Relaxed point defects in Zr5N6 (C2/m)

Each is one defect in a periodic cell, named by the atoms that it adds and removes. Nearby atoms may have rearranged, and its site needn't be the most stable one. Unless it was free, the lattice is the bulk crystal's, which may come from another functional.

One interstitial Ni atom (N36NiZr30, net moment 1.1 μB), relaxed in r2SCAN with the lattice free:
67
Lattice="6.537 4.8491 5.2707 6.537 -4.8491 5.2707 3.6409 0 -10.4957" pbc="T T T"
Zr 3.661 -0.003 -10.452
N 3.618 -0.003 -6.478
N 6.535 -1.703 -6.449
N 6.535 1.697 -6.449
Zr 4.639 -1.544 -5.224
Zr 10.236 -1.549 -5.156
Zr 7.483 -0.003 -5.166
Zr 4.639 1.538 -5.224
Zr 10.236 1.543 -5.156
N 11.096 -3.176 -3.954
N 5.651 -0.003 -3.953
N 11.321 -0.003 -3.957
N 11.096 3.17 -3.954
N 8.325 -1.696 -3.937
N 8.325 1.69 -3.937
Zr 9.301 -3.215 -2.608
Zr 6.503 -1.646 -2.605
Zr 12.075 -1.57 -2.582
Zr 6.503 1.64 -2.605
Zr 12.075 1.564 -2.582
Zr 9.301 3.209 -2.608
N 1.759 -0.003 -1.271
N 7.464 -3.155 -1.213
N 4.698 -1.691 -1.222
N 10.288 -1.714 -1.219
N 7.346 -0.003 -1.245
N 12.93 -0.003 -1.213
N 4.698 1.685 -1.222
N 10.288 1.708 -1.219
N 7.464 3.15 -1.213
Zr 5.516 -0.003 -0.056
Zr 8.416 -1.578 -0.017
Zr 8.416 1.572 -0.017
Zr 13.933 -1.541 0.063
Zr 11.137 -0.003 0.102
Zr 13.933 1.535 0.063
N 9.237 -3.151 1.262
N 12.044 -1.715 1.326
N 6.5 -1.615 1.35
N 3.815 -0.003 1.281
N 14.968 -0.003 1.342
N 6.5 1.61 1.35
N 12.044 1.709 1.326
N 9.237 3.145 1.262
N 9.306 -0.003 1.386
Zr 7.423 -3.295 2.635
Zr 7.423 3.289 2.635
Zr 4.606 -1.632 2.674
Zr 10.277 -1.597 2.732
Zr 7.502 -0.003 2.693
Zr 4.606 1.626 2.674
Zr 10.277 1.592 2.732
N 8.346 -1.73 3.878
N 5.603 -0.003 3.94
N 8.346 1.725 3.878
N 5.662 -3.14 4.035
N 5.662 3.135 4.035
N 11.034 -0.003 4.119
Zr 14.886 -0.003 5.246
Zr 9.292 -3.244 5.256
Zr 12.064 -1.538 5.331
Zr 12.064 1.532 5.331
Zr 9.292 3.239 5.256
Ni 9.765 -0.003 5.882
N 10.248 -1.815 6.614
N 13.144 -0.003 6.56
N 10.248 1.809 6.614
